Relaxed surfaces of RbMo2Ta7N10 (P63/mmc)

Miller indices refer to the conventional cell with roughly a = 2.9 Å, c = 59.4 Å. A slab's termination, or an adsorbate's site, needn't be the most stable one. Unless it was free, the lattice is the bulk crystal's, which may come from another functional.

A (10-10) slab (20 Mo, 100 N, 10 Rb and 70 Ta atoms), relaxed in r2SCAN+rVV10 with the first 82 atoms held:
200
Lattice="2.9327 0 0 0 59.4484 0 0 0 29.4456" pbc="T T F"
Rb 0 0 12.183
Rb 0 29.724 12.183
N 1.466 2.191 13.03
N 1.466 4.809 13.03
N 1.466 7.669 13.03
N 1.466 10.545 13.03
N 1.466 13.423 13.03
N 1.466 16.301 13.03
N 1.466 19.179 13.03
N 1.466 22.055 13.03
N 1.466 24.916 13.03
N 1.466 27.533 13.03
Mo 1.466 33.106 13.03
Ta 1.466 35.946 13.03
Ta 1.466 38.829 13.03
Ta 1.466 41.707 13.03
Ta 1.466 44.586 13.03
Ta 1.466 47.465 13.03
Ta 1.466 50.344 13.03
Ta 1.466 53.226 13.03
Mo 1.466 56.066 13.03
Mo 0 3.382 13.876
Ta 0 6.222 13.876
Ta 0 9.105 13.876
Ta 0 11.983 13.876
Ta 0 14.862 13.876
Ta 0 17.741 13.876
Ta 0 20.62 13.876
Ta 0 23.502 13.876
Mo 0 26.342 13.876
N 0 31.915 13.876
N 0 34.533 13.876
N 0 37.393 13.876
N 0 40.27 13.876
N 0 43.147 13.876
N 0 46.025 13.876
N 0 48.903 13.876
N 0 51.779 13.876
N 0 54.64 13.876
N 0 57.257 13.876
Rb 1.466 0 14.723
Rb 1.466 29.724 14.723
N 0 2.191 15.569
N 0 4.809 15.569
N 0 7.669 15.569
N 0 10.545 15.569
N 0 13.423 15.569
N 0 16.301 15.569
N 0 19.179 15.569
N 0 22.055 15.569
N 0 24.916 15.569
N 0 27.533 15.569
Mo 0 33.106 15.569
Ta 0 35.946 15.569
Ta 0 38.829 15.569
Ta 0 41.707 15.569
Ta 0 44.586 15.569
Ta 0 47.465 15.569
Ta 0 50.344 15.569
Ta 0 53.226 15.569
Mo 0 56.066 15.569
Mo 1.466 3.382 16.416
Ta 1.466 6.222 16.416
Ta 1.466 9.105 16.416
Ta 1.466 11.983 16.416
Ta 1.466 14.862 16.416
Ta 1.466 17.741 16.416
Ta 1.466 20.62 16.416
Ta 1.466 23.502 16.416
Mo 1.466 26.342 16.416
N 1.466 31.915 16.416
N 1.466 34.533 16.416
N 1.466 37.393 16.416
N 1.466 40.27 16.416
N 1.466 43.147 16.416
N 1.466 46.025 16.416
N 1.466 48.903 16.416
N 1.466 51.779 16.416
N 1.466 54.64 16.416
N 1.466 57.257 16.416
Rb 0 0 17.263
Rb 0 29.724 17.263
Ta 1.466 41.715 7.941
Ta 1.466 44.586 7.948
Ta 1.466 47.457 7.941
Ta 1.466 35.968 7.986
Ta 1.466 38.851 7.957
Ta 1.466 50.321 7.957
Ta 1.466 53.205 7.986
Mo 1.466 33.214 8.104
Mo 1.466 55.959 8.104
N 0 32.018 8.665
N 0 57.155 8.665
N 0 37.42 8.824
N 0 40.282 8.814
N 0 43.151 8.809
N 0 46.022 8.809
N 0 48.89 8.814
N 0 51.752 8.824
N 0 34.602 8.879
N 0 54.571 8.879
Rb 1.466 0.254 8.964
Rb 1.466 29.471 8.964
N 0 2.214 10.522
N 0 27.51 10.522
Mo 0 33.104 10.517
Ta 0 35.976 10.51
Ta 0 38.847 10.485
Ta 0 41.715 10.478
Ta 0 44.586 10.479
Ta 0 47.457 10.478
Ta 0 50.326 10.485
Ta 0 53.196 10.51
Mo 0 56.068 10.517
N 0 4.808 10.699
N 0 7.658 10.685
N 0 10.541 10.68
N 0 13.422 10.682
N 0 16.302 10.682
N 0 19.183 10.68
N 0 22.066 10.685
N 0 24.916 10.699
Mo 1.466 3.312 11.304
Ta 1.466 6.216 11.29
Ta 1.466 9.102 11.279
Ta 1.466 11.982 11.279
Ta 1.466 14.862 11.278
Ta 1.466 17.743 11.279
Ta 1.466 20.622 11.279
Ta 1.466 23.509 11.29
Mo 1.466 26.413 11.304
N 1.466 31.932 11.289
N 1.466 37.409 11.339
N 1.466 40.278 11.332
N 1.466 43.15 11.33
N 1.466 46.023 11.33
N 1.466 48.895 11.332
N 1.466 51.763 11.339
N 1.466 57.241 11.289
N 1.466 34.548 11.355
N 1.466 54.625 11.355
N 1.466 4.823 18.091
N 1.466 7.685 18.107
N 1.466 10.554 18.114
N 1.466 13.425 18.116
N 1.466 16.299 18.116
N 1.466 19.17 18.114
N 1.466 22.039 18.107
N 1.466 24.901 18.091
Mo 1.466 33.036 18.141
Mo 1.466 56.137 18.141
N 1.466 2.207 18.157
N 1.466 27.517 18.157
Ta 1.466 35.94 18.156
Ta 1.466 38.826 18.166
Ta 1.466 41.706 18.167
Ta 1.466 44.586 18.168
Ta 1.466 47.467 18.167
Ta 1.466 50.347 18.166
Ta 1.466 53.233 18.156
N 0 34.532 18.746
N 0 54.641 18.746
N 0 37.382 18.761
N 0 40.266 18.766
N 0 43.146 18.764
N 0 46.026 18.764
N 0 48.907 18.766
N 0 51.79 18.761
Mo 0 3.38 18.928
Ta 0 6.252 18.936
Ta 0 23.472 18.936
Mo 0 26.344 18.928
N 0 31.938 18.924
N 0 57.234 18.924
Ta 0 9.122 18.961
Ta 0 11.991 18.967
Ta 0 14.862 18.966
Ta 0 17.733 18.967
Ta 0 20.602 18.961
Rb 1.466 29.978 20.482
Rb 1.466 59.195 20.482
N 0 4.877 20.566
N 0 7.696 20.621
N 0 10.558 20.632
N 0 13.427 20.637
N 0 16.297 20.637
N 0 19.166 20.632
N 0 22.028 20.621
N 0 24.847 20.566
N 0 2.294 20.781
N 0 27.431 20.781
Mo 1.466 3.49 21.342
Mo 1.466 26.234 21.342
Ta 1.466 6.243 21.459
Ta 1.466 9.127 21.488
Ta 1.466 11.991 21.505
Ta 1.466 14.862 21.498
Ta 1.466 17.733 21.505
Ta 1.466 20.597 21.488
Ta 1.466 23.481 21.459
